Relaxed structures from a DFT study of these cases:
- a 2-atom Cu cluster on Si0.5Ge0.5(100)-(2×1), with one H on each dimer atom
- a single Cu adatom on Si0.5Ge0.5(100)-(2×1), with one H on each dimer atom
- a 3-atom Cu cluster on Si0.5Ge0.5(100)-(2×1), with one H on each dimer atom
- a 4-atom Cu cluster on Si0.5Ge0.5(100)-(2×1), with one H on each dimer atom
- a 5-atom Cu cluster on Si0.5Ge0.5(100)-(2×1), with one H on each dimer atom
- a 6-atom Cu cluster on Si0.5Ge0.5(100)-(2×1), with one H on each dimer atom

They can include metastable forms and reference structures, such as a clean host or a free molecule. Learned potentials proposed many of the starting structures, and made any amorphous part.

A slab (Cu5Ge28H24Si28, net moment 0.7 μB), relaxed in rev-vdW-DF2 with the first 32 atoms held:
85
Lattice="11.0667 0 0 0 11.0667 0 0 0 29.1" pbc="T T F"
H 3.598 0.842 2.015
H 9.121 0.841 2.006
H 4.704 1.916 2.021
H 10.257 1.954 2.036
H 0.807 3.582 2.037
H 6.372 3.599 2.017
H 1.93 4.685 2.029
H 7.483 4.721 2.046
H 9.133 6.326 2.044
H 3.584 6.371 2
H 4.724 7.488 2.036
H 10.237 7.505 2.044
H 0.831 9.102 2.049
H 6.342 9.119 2.042
H 1.928 10.234 2.017
H 7.467 10.225 2.018
Ge 2.767 0 2.959
Ge 8.3 0 2.959
Si 0 2.767 2.959
Ge 5.533 2.767 2.959
Ge 2.767 5.533 2.959
Si 8.3 5.533 2.959
Si 0 8.3 2.959
Si 5.533 8.3 2.959
Si 1.383 1.383 4.343
Ge 6.917 1.383 4.343
Si 4.15 4.15 4.343
Ge 9.683 4.15 4.343
Si 1.383 6.917 4.343
Si 6.917 6.917 4.343
Ge 4.15 9.683 4.343
Ge 9.683 9.683 4.343
Si 2.726 2.796 5.684
Si 0.05 5.51 5.716
Si 8.265 8.296 5.7
Si 5.552 11.055 5.736
Ge 0.013 0.04 5.78
Ge 8.324 2.749 5.814
Ge 5.535 5.532 5.753
Ge 2.744 8.282 5.775
Ge 4.119 1.384 7.04
Ge 9.667 6.896 7.03
Si 1.356 4.103 7.138
Si 6.921 4.154 7.133
Si 1.386 9.696 7.131
Si 9.724 1.403 7.225
Ge 6.932 9.684 7.193
Ge 4.165 6.927 7.279
Si 8.24 5.572 8.42
Si 2.792 11.029 8.431
Ge 5.522 2.774 8.491
Ge 11.017 8.339 8.468
Si 0.034 2.724 8.578
Ge 2.69 5.457 8.633
Ge 8.389 0.03 8.708
Si 5.572 8.347 8.673
Si 6.984 6.909 9.919
Si 4.143 9.773 9.919
Si 1.512 1.212 9.983
Ge 9.567 4.306 10.002
Ge 1.275 6.929 9.992
Ge 4.162 4.104 10.063
Si 9.819 9.626 10.137
Ge 6.782 1.466 10.177
Cu 10.698 2.311 10.84
Cu 8.866 0.592 11.147
Si 5.89 5.295 11.232
Ge 2.459 8.674 11.218
Si 0.716 10.372 11.197
Si 4.973 0.42 11.324
Ge 7.574 3.525 11.341
Si 10.517 6.079 11.296
Ge 8.779 7.803 11.289
Ge 3.239 2.191 11.355
H 5.502 5.783 12.6
Cu 10.694 0.716 12.713
H 10.888 5.641 12.686
H 8.298 8.164 12.721
H 2.927 8.289 12.65
H 5.337 11.008 12.7
H 2.525 2.623 12.778
Cu 9.326 2.6 12.775
H 0.675 10.57 12.835
Cu 0.767 2.837 12.935
H 7.986 3.467 13.036

A slab (Cu6Ge28H24Si28), relaxed in r2SCAN+rVV10 with the first 32 atoms held:
86
Lattice="11.0667 0 0 0 11.0667 0 0 0 29.1" pbc="T T F"
H 3.598 0.842 2.015
H 9.121 0.841 2.006
H 4.704 1.916 2.021
H 10.257 1.954 2.036
H 0.807 3.582 2.037
H 6.372 3.599 2.017
H 1.93 4.685 2.029
H 7.483 4.721 2.046
H 9.133 6.326 2.044
H 3.584 6.371 2
H 4.724 7.488 2.036
H 10.237 7.505 2.044
H 0.831 9.102 2.049
H 6.342 9.119 2.042
H 1.928 10.234 2.017
H 7.467 10.225 2.018
Ge 2.767 0 2.959
Ge 8.3 0 2.959
Si 0 2.767 2.959
Ge 5.533 2.767 2.959
Ge 2.767 5.533 2.959
Si 8.3 5.533 2.959
Si 0 8.3 2.959
Si 5.533 8.3 2.959
Si 1.383 1.383 4.343
Ge 6.917 1.383 4.343
Si 4.15 4.15 4.343
Ge 9.683 4.15 4.343
Si 1.383 6.917 4.343
Si 6.917 6.917 4.343
Ge 4.15 9.683 4.343
Ge 9.683 9.683 4.343
Si 2.736 2.785 5.674
Si 0.046 5.524 5.715
Ge 5.531 5.527 5.718
Ge 2.747 8.28 5.744
Si 8.27 8.298 5.678
Si 5.542 11.055 5.71
Ge 0.007 0.05 5.761
Ge 8.323 2.75 5.791
Ge 4.117 1.374 7.027
Ge 9.685 6.939 7.022
Si 1.36 4.089 7.101
Si 6.919 4.164 7.081
Si 1.403 9.712 7.072
Ge 6.92 9.676 7.114
Si 9.724 1.413 7.214
Ge 4.159 6.91 7.205
Ge 5.53 2.775 8.43
Si 8.27 5.564 8.353
Ge 11.027 8.427 8.434
Si 2.804 11.002 8.415
Si 0.053 2.739 8.601
Ge 2.705 5.455 8.566
Si 5.585 8.291 8.568
Ge 8.375 11.062 8.618
Ge 9.663 4.264 9.841
Si 7.007 6.894 9.822
Si 4.171 9.675 9.826
Si 1.452 1.217 9.882
Ge 6.907 1.425 9.948
Ge 1.304 6.971 9.885
Ge 4.213 4.163 10.025
Si 9.816 9.777 10.052
Cu 10.11 1.136 10.683
Si 5.171 0.291 11.114
Ge 3.426 1.974 11.09
Ge 7.723 3.385 11.141
Si 6.054 5.208 11.148
Si 10.475 6.151 11.099
Ge 8.759 7.904 11.118
Ge 2.459 8.715 11.192
Si 0.668 10.486 11.264
Cu 1.031 2.304 11.986
Cu 9.9 3.067 12.13
Cu 2.888 4.054 12.111
Cu 2.45 6.353 12.067
Cu 0.662 4.678 12.416
H 5.737 5.622 12.546
H 3.09 7.873 12.489
H 5.478 10.981 12.523
H 2.831 2.366 12.646
H 8.311 8.163 12.566
H 8.279 3.092 12.665
H 10.593 5.86 12.662
H 0.475 10.808 12.714

A slab (Cu6Ge28H24Si28), relaxed in r2SCAN+rVV10 with the first 32 atoms held:
86
Lattice="11.0667 0 0 0 11.0667 0 0 0 29.1" pbc="T T F"
H 3.598 0.842 2.015
H 9.121 0.841 2.006
H 4.704 1.916 2.021
H 10.257 1.954 2.036
H 0.807 3.582 2.037
H 6.372 3.599 2.017
H 1.93 4.685 2.029
H 7.483 4.721 2.046
H 9.133 6.326 2.044
H 3.584 6.371 2
H 4.724 7.488 2.036
H 10.237 7.505 2.044
H 0.831 9.102 2.049
H 6.342 9.119 2.042
H 1.928 10.234 2.017
H 7.467 10.225 2.018
Ge 2.767 0 2.959
Ge 8.3 0 2.959
Si 0 2.767 2.959
Ge 5.533 2.767 2.959
Ge 2.767 5.533 2.959
Si 8.3 5.533 2.959
Si 0 8.3 2.959
Si 5.533 8.3 2.959
Si 1.383 1.383 4.343
Ge 6.917 1.383 4.343
Si 4.15 4.15 4.343
Ge 9.683 4.15 4.343
Si 1.383 6.917 4.343
Si 6.917 6.917 4.343
Ge 4.15 9.683 4.343
Ge 9.683 9.683 4.343
Si 2.714 2.804 5.675
Si 0.04 5.514 5.702
Ge 5.54 5.52 5.718
Si 8.265 8.299 5.681
Si 5.536 11.06 5.711
Ge 0.017 0.042 5.752
Ge 8.348 2.74 5.789
Ge 2.747 8.279 5.751
Ge 4.095 1.381 6.998
Ge 9.662 6.9 6.997
Si 1.325 4.103 7.122
Si 6.949 4.16 7.061
Si 1.399 9.712 7.077
Ge 6.905 9.669 7.131
Si 9.767 1.411 7.215
Ge 4.17 6.912 7.213
Ge 5.538 2.773 8.354
Si 8.264 5.56 8.378
Ge 11.011 8.37 8.375
Si 2.771 11.05 8.41
Si 0.047 2.755 8.638
Ge 2.678 5.477 8.577
Si 5.559 8.304 8.596
Ge 8.397 11.057 8.584
Si 6.977 6.884 9.835
Si 4.138 9.733 9.81
Si 1.484 1.297 9.927
Ge 6.889 1.433 9.928
Ge 9.617 4.239 9.885
Ge 1.294 7.071 9.941
Ge 4.196 4.082 9.968
Si 9.764 9.604 10.024
Cu 9.185 0.653 10.953
Cu 1.896 4.909 10.957
Si 5.175 0.304 11.097
Ge 3.485 2.042 11.117
Ge 7.61 3.435 11.117
Si 5.942 5.216 11.105
Si 0.543 10.524 11.141
Si 10.569 6.057 11.177
Ge 8.763 7.766 11.172
Ge 2.383 8.863 11.163
Cu 0.17 1.549 12.109
Cu 10.995 4.043 12.226
Cu 9.191 2.466 12.547
Cu 1.982 3.116 12.53
H 5.602 5.615 12.5
H 5.526 10.957 12.485
H 8.302 8.136 12.592
H 2.814 8.435 12.575
H 0.502 10.97 12.641
H 10.448 5.593 12.692
H 3.267 2.2 12.797
H 7.795 3.229 12.788

A slab (Cu6Ge28H24Si28), relaxed in r2SCAN+rVV10 with the first 32 atoms held:
86
Lattice="11.0667 0 0 0 11.0667 0 0 0 29.1" pbc="T T F"
H 3.598 0.842 2.015
H 9.121 0.841 2.006
H 4.704 1.916 2.021
H 10.257 1.954 2.036
H 0.807 3.582 2.037
H 6.372 3.599 2.017
H 1.93 4.685 2.029
H 7.483 4.721 2.046
H 9.133 6.326 2.044
H 3.584 6.371 2
H 4.724 7.488 2.036
H 10.237 7.505 2.044
H 0.831 9.102 2.049
H 6.342 9.119 2.042
H 1.928 10.234 2.017
H 7.467 10.225 2.018
Ge 2.767 0 2.959
Ge 8.3 0 2.959
Si 0 2.767 2.959
Ge 5.533 2.767 2.959
Ge 2.767 5.533 2.959
Si 8.3 5.533 2.959
Si 0 8.3 2.959
Si 5.533 8.3 2.959
Si 1.383 1.383 4.343
Ge 6.917 1.383 4.343
Si 4.15 4.15 4.343
Ge 9.683 4.15 4.343
Si 1.383 6.917 4.343
Si 6.917 6.917 4.343
Ge 4.15 9.683 4.343
Ge 9.683 9.683 4.343
Si 2.742 2.791 5.671
Si 0.043 5.507 5.7
Ge 5.526 5.529 5.714
Ge 2.742 8.283 5.744
Si 8.263 8.301 5.684
Si 5.552 11.052 5.719
Ge 0.005 0.044 5.771
Ge 8.328 2.757 5.789
Ge 4.127 1.379 7.019
Ge 9.658 6.896 6.993
Si 1.359 4.097 7.088
Si 6.917 4.165 7.073
Si 1.388 9.693 7.089
Si 9.743 1.447 7.218
Ge 4.14 6.899 7.203
Ge 6.922 9.675 7.155
Ge 5.543 2.78 8.431
Si 8.194 5.618 8.365
Ge 11.046 8.289 8.405
Si 2.761 11.059 8.394
Ge 8.384 0.022 8.597
Si 0.07 2.789 8.619
Ge 2.671 5.445 8.594
Si 5.51 8.322 8.585
Ge 9.553 4.273 9.812
Si 6.91 6.92 9.848
Si 4.087 9.734 9.811
Si 1.446 1.286 9.889
Si 9.777 9.644 9.927
Ge 6.845 1.357 9.992
Ge 4.151 4.091 9.972
Ge 1.271 6.892 9.973
Cu 0.997 4.198 10.59
Si 0.623 10.464 11.049
Ge 7.602 3.515 11.135
Si 5.881 5.238 11.134
Ge 8.75 7.795 11.11
Ge 2.358 8.738 11.119
Si 5.029 0.329 11.154
Ge 3.348 2.119 11.159
Si 10.51 5.991 11.245
Cu 10.008 3.14 12.011
Cu 8.69 10.137 12.033
Cu 8.166 1.373 12.07
Cu 1.145 2.372 12.128
Cu 10.395 0.789 12.416
H 5.568 5.63 12.537
H 8.236 8.507 12.502
H 5.37 10.964 12.541
H 8.28 3.09 12.649
H 2.774 8.433 12.568
H 0.462 10.676 12.625
H 2.778 2.403 12.672
H 10.674 5.794 12.716

A slab (Cu6Ge28H24Si28), relaxed in r2SCAN+rVV10 with the first 32 atoms held:
86
Lattice="11.0667 0 0 0 11.0667 0 0 0 29.1" pbc="T T F"
H 3.598 0.842 2.015
H 9.121 0.841 2.006
H 4.704 1.916 2.021
H 10.257 1.954 2.036
H 0.807 3.582 2.037
H 6.372 3.599 2.017
H 1.93 4.685 2.029
H 7.483 4.721 2.046
H 9.133 6.326 2.044
H 3.584 6.371 2
H 4.724 7.488 2.036
H 10.237 7.505 2.044
H 0.831 9.102 2.049
H 6.342 9.119 2.042
H 1.928 10.234 2.017
H 7.467 10.225 2.018
Ge 2.767 0 2.959
Ge 8.3 0 2.959
Si 0 2.767 2.959
Ge 5.533 2.767 2.959
Ge 2.767 5.533 2.959
Si 8.3 5.533 2.959
Si 0 8.3 2.959
Si 5.533 8.3 2.959
Si 1.383 1.383 4.343
Ge 6.917 1.383 4.343
Si 4.15 4.15 4.343
Ge 9.683 4.15 4.343
Si 1.383 6.917 4.343
Si 6.917 6.917 4.343
Ge 4.15 9.683 4.343
Ge 9.683 9.683 4.343
Si 2.725 2.805 5.68
Si 0.048 5.516 5.716
Ge 5.538 5.545 5.716
Ge 2.762 8.279 5.744
Si 8.265 8.293 5.691
Si 5.542 11.051 5.717
Ge 11.059 0.04 5.755
Ge 8.331 2.733 5.784
Ge 4.107 1.381 7.002
Si 6.941 4.171 7.041
Ge 9.665 6.897 7.016
Si 1.391 9.7 7.045
Si 1.371 4.128 7.145
Ge 6.904 9.66 7.148
Si 9.716 1.392 7.23
Ge 4.19 6.939 7.233
Ge 5.51 2.828 8.344
Si 8.286 5.512 8.375
Ge 0 8.33 8.383
Si 2.728 11.063 8.361
Si 0.027 2.741 8.579
Ge 2.756 5.513 8.604
Ge 8.317 11.037 8.63
Si 5.577 8.341 8.67
Si 1.429 1.288 9.838
Ge 6.787 1.506 9.941
Ge 9.642 4.19 9.855
Si 7.021 6.8 9.91
Ge 1.33 6.986 9.926
Si 4.043 9.809 9.871
Ge 4.223 4.112 9.962
Si 9.806 9.585 9.998
Cu 6.015 8.797 10.941
Cu 7.793 10.524 10.979
Si 4.951 0.51 11.109
Ge 3.198 2.243 11.136
Si 10.664 5.914 11.134
Ge 8.937 7.636 11.113
Si 0.518 10.597 11.14
Ge 7.789 3.317 11.209
Si 6.069 5.069 11.174
Ge 2.273 8.873 11.175
H 11.033 5.491 12.517
H 0.149 11.027 12.525
H 2.747 2.612 12.561
H 8.207 2.876 12.628
H 5.703 5.511 12.558
H 2.751 8.504 12.597
H 4.926 0.462 12.756
H 8.781 7.69 12.825
Cu 7.692 8.831 12.768
Cu 6.08 10.447 12.759
Cu 5.439 8.199 13.209
Cu 8.313 0.013 13.266

A slab (Cu6Ge28H24Si28), relaxed in r2SCAN+rVV10 with the first 32 atoms held:
86
Lattice="11.0667 0 0 0 11.0667 0 0 0 29.1" pbc="T T F"
H 3.598 0.842 2.015
H 9.121 0.841 2.006
H 4.704 1.916 2.021
H 10.257 1.954 2.036
H 0.807 3.582 2.037
H 6.372 3.599 2.017
H 1.93 4.685 2.029
H 7.483 4.721 2.046
H 9.133 6.326 2.044
H 3.584 6.371 2
H 4.724 7.488 2.036
H 10.237 7.505 2.044
H 0.831 9.102 2.049
H 6.342 9.119 2.042
H 1.928 10.234 2.017
H 7.467 10.225 2.018
Ge 2.767 0 2.959
Ge 8.3 0 2.959
Si 0 2.767 2.959
Ge 5.533 2.767 2.959
Ge 2.767 5.533 2.959
Si 8.3 5.533 2.959
Si 0 8.3 2.959
Si 5.533 8.3 2.959
Si 1.383 1.383 4.343
Ge 6.917 1.383 4.343
Si 4.15 4.15 4.343
Ge 9.683 4.15 4.343
Si 1.383 6.917 4.343
Si 6.917 6.917 4.343
Ge 4.15 9.683 4.343
Ge 9.683 9.683 4.343
Si 2.716 2.803 5.676
Si 0.047 5.504 5.704
Ge 5.53 5.537 5.729
Si 8.262 8.309 5.684
Si 5.556 11.052 5.709
Ge 0.007 0.04 5.764
Ge 8.329 2.747 5.79
Ge 2.753 8.276 5.75
Ge 4.118 1.381 6.97
Ge 9.669 6.905 6.97
Si 1.347 4.108 7.147
Si 6.932 4.169 7.074
Si 1.401 9.699 7.077
Si 9.721 1.403 7.215
Ge 4.161 6.92 7.24
Ge 6.908 9.67 7.166
Si 8.261 5.588 8.349
Ge 5.506 2.788 8.364
Ge 11.06 8.3 8.372
Si 2.81 11.041 8.358
Ge 8.371 0.012 8.638
Si 0.01 2.727 8.612
Ge 2.702 5.469 8.609
Si 5.557 8.328 8.639
Si 1.509 1.238 9.861
Ge 9.596 4.305 9.885
Si 6.988 6.883 9.851
Ge 1.293 6.958 9.939
Si 4.117 9.767 9.851
Ge 6.783 1.465 9.981
Ge 4.188 4.08 9.954
Si 9.822 9.58 9.967
Cu 10.63 2.245 10.906
Cu 8.877 0.494 11.005
Ge 7.669 3.438 11.138
Si 5.955 5.191 11.109
Ge 2.351 8.793 11.128
Si 0.585 10.527 11.092
Si 4.992 0.445 11.171
Ge 3.26 2.178 11.197
Si 10.53 6.061 11.19
Ge 8.795 7.79 11.175
H 5.395 0.02 12.547
H 5.598 5.618 12.495
H 2.8 8.406 12.55
H 2.749 2.546 12.61
H 10.883 5.598 12.571
H 8.351 8.212 12.588
H 0.634 10.588 12.737
Cu 10.575 0.631 12.762
Cu 8.964 2.253 12.754
H 7.85 3.378 12.843
Cu 0.164 2.876 13.164
Cu 8.349 0.019 13.311

A slab (Cu6Ge28H24Si28), relaxed in r2SCAN+rVV10 with the first 32 atoms held:
86
Lattice="11.0667 0 0 0 11.0667 0 0 0 29.1" pbc="T T F"
H 3.598 0.842 2.015
H 9.121 0.841 2.006
H 4.704 1.916 2.021
H 10.257 1.954 2.036
H 0.807 3.582 2.037
H 6.372 3.599 2.017
H 1.93 4.685 2.029
H 7.483 4.721 2.046
H 9.133 6.326 2.044
H 3.584 6.371 2
H 4.724 7.488 2.036
H 10.237 7.505 2.044
H 0.831 9.102 2.049
H 6.342 9.119 2.042
H 1.928 10.234 2.017
H 7.467 10.225 2.018
Ge 2.767 0 2.959
Ge 8.3 0 2.959
Si 0 2.767 2.959
Ge 5.533 2.767 2.959
Ge 2.767 5.533 2.959
Si 8.3 5.533 2.959
Si 0 8.3 2.959
Si 5.533 8.3 2.959
Si 1.383 1.383 4.343
Ge 6.917 1.383 4.343
Si 4.15 4.15 4.343
Ge 9.683 4.15 4.343
Si 1.383 6.917 4.343
Si 6.917 6.917 4.343
Ge 4.15 9.683 4.343
Ge 9.683 9.683 4.343
Si 2.724 2.809 5.672
Si 0.043 5.515 5.712
Ge 5.538 5.529 5.719
Ge 2.758 8.275 5.744
Si 8.264 8.295 5.686
Si 5.55 11.043 5.715
Ge 11.062 0.049 5.759
Ge 8.334 2.747 5.791
Ge 4.113 1.383 6.974
Ge 9.653 6.894 7.006
Si 1.394 9.703 7.045
Si 1.363 4.124 7.135
Si 6.939 4.17 7.069
Si 9.72 1.409 7.232
Ge 4.171 6.909 7.218
Ge 6.917 9.657 7.157
Si 2.726 0.031 8.342
Ge 5.542 2.76 8.351
Si 8.253 5.558 8.399
Ge 0.003 8.316 8.358
Si 0.037 2.771 8.6
Ge 2.723 5.487 8.612
Si 5.524 8.325 8.626
Ge 8.349 11.058 8.625
Si 4.04 9.802 9.748
Si 1.449 1.283 9.855
Ge 6.81 1.399 9.918
Ge 4.189 4.023 9.927
Ge 9.635 4.252 9.864
Si 6.93 6.878 9.923
Ge 1.327 7.015 9.93
Si 9.833 9.647 9.892
Si 6.059 4.975 11.066
Si 10.571 6.049 11.137
Ge 8.849 7.806 11.07
Si 0.568 10.552 11.11
Si 5.064 0.418 11.23
Ge 3.281 2.122 11.177
Ge 7.81 3.257 11.153
Ge 2.331 8.797 11.287
Cu 4.825 9.17 11.79
Cu 5.484 6.953 12.226
H 0.144 11.005 12.468
H 2.83 2.541 12.587
H 8.166 2.95 12.618
H 5.657 5.332 12.567
H 10.875 5.686 12.552
Cu 7.127 8.694 12.628
H 8.677 8.277 12.68
Cu 5.954 10.743 13.199
Cu 3.289 8.122 13.31
Cu 5.361 8.638 14.191
H 6.669 9.68 14.3
H 3.966 8.123 14.817

A slab (Cu6Ge28H24Si28), relaxed in r2SCAN+rVV10 with the first 32 atoms held:
86
Lattice="11.0667 0 0 0 11.0667 0 0 0 29.1" pbc="T T F"
H 3.598 0.842 2.015
H 9.121 0.841 2.006
H 4.704 1.916 2.021
H 10.257 1.954 2.036
H 0.807 3.582 2.037
H 6.372 3.599 2.017
H 1.93 4.685 2.029
H 7.483 4.721 2.046
H 9.133 6.326 2.044
H 3.584 6.371 2
H 4.724 7.488 2.036
H 10.237 7.505 2.044
H 0.831 9.102 2.049
H 6.342 9.119 2.042
H 1.928 10.234 2.017
H 7.467 10.225 2.018
Ge 2.767 0 2.959
Ge 8.3 0 2.959
Si 0 2.767 2.959
Ge 5.533 2.767 2.959
Ge 2.767 5.533 2.959
Si 8.3 5.533 2.959
Si 0 8.3 2.959
Si 5.533 8.3 2.959
Si 1.383 1.383 4.343
Ge 6.917 1.383 4.343
Si 4.15 4.15 4.343
Ge 9.683 4.15 4.343
Si 1.383 6.917 4.343
Si 6.917 6.917 4.343
Ge 4.15 9.683 4.343
Ge 9.683 9.683 4.343
Si 2.735 2.788 5.671
Si 0.047 5.526 5.712
Ge 5.534 5.525 5.714
Ge 2.747 8.279 5.742
Si 8.272 8.297 5.68
Si 5.542 11.055 5.709
Ge 0.004 0.048 5.761
Ge 8.325 2.744 5.796
Ge 4.111 1.369 7.024
Ge 9.691 6.941 7.027
Si 1.366 4.098 7.101
Si 6.917 4.161 7.08
Si 1.399 9.706 7.07
Ge 6.921 9.677 7.116
Si 9.725 1.408 7.227
Ge 4.16 6.904 7.2
Si 8.279 5.554 8.345
Ge 5.502 2.791 8.423
Ge 11.021 8.444 8.449
Si 2.799 10.988 8.405
Si 0.074 2.736 8.591
Ge 2.702 5.468 8.569
Si 5.587 8.283 8.559
Ge 8.372 11.052 8.627
Ge 9.671 4.255 9.838
Si 7.024 6.889 9.812
Si 4.161 9.653 9.818
Si 1.461 1.193 9.876
Ge 6.873 1.43 9.919
Ge 1.315 6.998 9.89
Ge 4.201 4.174 10.045
Si 9.829 9.791 10.084
Cu 10.187 1.105 10.708
Si 5.156 0.281 11.098
Ge 3.417 1.953 11.08
Ge 7.71 3.376 11.127
Si 6.073 5.195 11.141
Si 10.482 6.155 11.085
Ge 8.766 7.9 11.118
Ge 2.526 8.666 11.266
Si 0.744 10.429 11.271
Cu 1.003 2.265 12.011
Cu 2.466 6.296 12.036
Cu 9.881 3.068 12.108
Cu 2.856 3.995 12.109
Cu 0.65 4.661 12.398
H 5.778 5.599 12.545
H 3.262 7.698 12.455
H 5.475 10.983 12.509
H 2.78 2.315 12.642
H 10.581 5.842 12.646
H 8.307 8.131 12.567
H 8.264 3.077 12.654
H 0.533 10.83 12.703

A slab (Cu6Ge28H24Si28), relaxed in r2SCAN+rVV10 with the first 32 atoms held:
86
Lattice="11.0667 0 0 0 11.0667 0 0 0 29.1" pbc="T T F"
H 3.598 0.842 2.015
H 9.121 0.841 2.006
H 4.704 1.916 2.021
H 10.257 1.954 2.036
H 0.807 3.582 2.037
H 6.372 3.599 2.017
H 1.93 4.685 2.029
H 7.483 4.721 2.046
H 9.133 6.326 2.044
H 3.584 6.371 2
H 4.724 7.488 2.036
H 10.237 7.505 2.044
H 0.831 9.102 2.049
H 6.342 9.119 2.042
H 1.928 10.234 2.017
H 7.467 10.225 2.018
Ge 2.767 0 2.959
Ge 8.3 0 2.959
Si 0 2.767 2.959
Ge 5.533 2.767 2.959
Ge 2.767 5.533 2.959
Si 8.3 5.533 2.959
Si 0 8.3 2.959
Si 5.533 8.3 2.959
Si 1.383 1.383 4.343
Ge 6.917 1.383 4.343
Si 4.15 4.15 4.343
Ge 9.683 4.15 4.343
Si 1.383 6.917 4.343
Si 6.917 6.917 4.343
Ge 4.15 9.683 4.343
Ge 9.683 9.683 4.343
Si 2.714 2.804 5.679
Si 0.038 5.513 5.702
Ge 5.55 5.514 5.716
Ge 2.745 8.283 5.745
Si 8.264 8.3 5.679
Si 5.531 11.064 5.713
Ge 0.017 0.041 5.755
Ge 8.346 2.739 5.796
Ge 4.098 1.387 7.014
Ge 9.658 6.9 7
Si 1.319 4.101 7.123
Si 6.944 4.154 7.08
Si 1.403 9.712 7.083
Ge 6.907 9.676 7.122
Si 9.775 1.416 7.218
Ge 4.17 6.907 7.188
Ge 5.53 2.778 8.402
Si 8.267 5.559 8.385
Ge 11.014 8.365 8.379
Si 2.768 11.054 8.418
Ge 2.686 5.478 8.554
Si 5.553 8.303 8.557
Ge 8.402 11.058 8.572
Si 0.054 2.754 8.65
Si 6.948 6.883 9.814
Si 4.158 9.732 9.793
Ge 9.596 4.239 9.92
Si 1.51 1.296 9.968
Ge 6.919 1.446 9.987
Ge 4.153 4.066 10.043
Ge 1.298 7.073 9.96
Si 9.77 9.595 10.037
Cu 9.13 0.607 10.928
Cu 1.951 4.939 10.901
Si 5.227 0.25 11.122
Si 5.89 5.261 11.13
Ge 3.546 1.953 11.156
Ge 7.549 3.517 11.151
Si 10.518 6.133 11.174
Ge 8.711 7.782 11.165
Ge 2.419 8.855 11.163
Si 0.582 10.465 11.153
Cu 0.158 1.55 11.977
Cu 10.985 4.025 12.049
Cu 1.979 3.128 12.426
Cu 9.174 2.439 12.457
H 5.574 5.703 12.519
H 5.573 10.859 12.498
H 8.265 8.151 12.589
H 2.837 8.428 12.579
H 0.45 10.92 12.629
H 10.586 5.664 12.661
H 3.24 2.184 12.804
H 7.834 3.283 12.801

A slab (Cu6Ge28H24Si28), relaxed in r2SCAN+rVV10 with the first 32 atoms held:
86
Lattice="11.0667 0 0 0 11.0667 0 0 0 29.1" pbc="T T F"
H 3.598 0.842 2.015
H 9.121 0.841 2.006
H 4.704 1.916 2.021
H 10.257 1.954 2.036
H 0.807 3.582 2.037
H 6.372 3.599 2.017
H 1.93 4.685 2.029
H 7.483 4.721 2.046
H 9.133 6.326 2.044
H 3.584 6.371 2
H 4.724 7.488 2.036
H 10.237 7.505 2.044
H 0.831 9.102 2.049
H 6.342 9.119 2.042
H 1.928 10.234 2.017
H 7.467 10.225 2.018
Ge 2.767 0 2.959
Ge 8.3 0 2.959
Si 0 2.767 2.959
Ge 5.533 2.767 2.959
Ge 2.767 5.533 2.959
Si 8.3 5.533 2.959
Si 0 8.3 2.959
Si 5.533 8.3 2.959
Si 1.383 1.383 4.343
Ge 6.917 1.383 4.343
Si 4.15 4.15 4.343
Ge 9.683 4.15 4.343
Si 1.383 6.917 4.343
Si 6.917 6.917 4.343
Ge 4.15 9.683 4.343
Ge 9.683 9.683 4.343
Si 2.723 2.807 5.677
Si 0.05 5.514 5.712
Ge 5.539 5.539 5.717
Ge 2.756 8.283 5.746
Si 8.27 8.295 5.682
Si 5.543 11.056 5.709
Ge 11.06 0.036 5.758
Ge 8.329 2.732 5.786
Ge 4.109 1.381 6.995
Ge 9.666 6.901 7.007
Si 1.37 4.127 7.144
Si 6.939 4.167 7.05
Si 1.386 9.698 7.059
Ge 6.907 9.663 7.125
Si 9.712 1.386 7.231
Ge 4.176 6.926 7.229
Ge 5.515 2.808 8.35
Si 8.281 5.53 8.364
Ge 11.046 8.336 8.39
Si 2.747 11.056 8.357
Si 0.028 2.739 8.569
Ge 2.748 5.508 8.609
Si 5.572 8.336 8.623
Ge 8.314 11.028 8.622
Si 1.426 1.275 9.824
Ge 9.631 4.189 9.839
Si 7.023 6.799 9.922
Ge 1.321 6.99 9.927
Si 4.042 9.803 9.89
Ge 6.778 1.49 9.959
Ge 4.224 4.103 9.959
Si 9.787 9.571 10.022
Cu 5.941 8.721 10.908
Cu 7.771 10.5 10.999
Si 4.916 0.539 11.132
Ge 3.174 2.249 11.139
Si 10.664 5.894 11.136
Ge 8.955 7.606 11.149
Si 0.505 10.597 11.134
Ge 7.786 3.316 11.2
Si 6.068 5.061 11.171
Ge 2.262 8.874 11.18
H 11.04 5.46 12.513
H 0.168 11.043 12.517
H 2.718 2.627 12.558
H 8.218 2.927 12.621
H 5.712 5.505 12.559
H 2.777 8.503 12.593
Cu 7.639 8.782 12.73
Cu 6.036 10.408 12.72
H 4.937 0.469 12.787
H 8.769 7.698 12.87
Cu 5.324 8.129 13.118
Cu 6.577 9.353 14.757
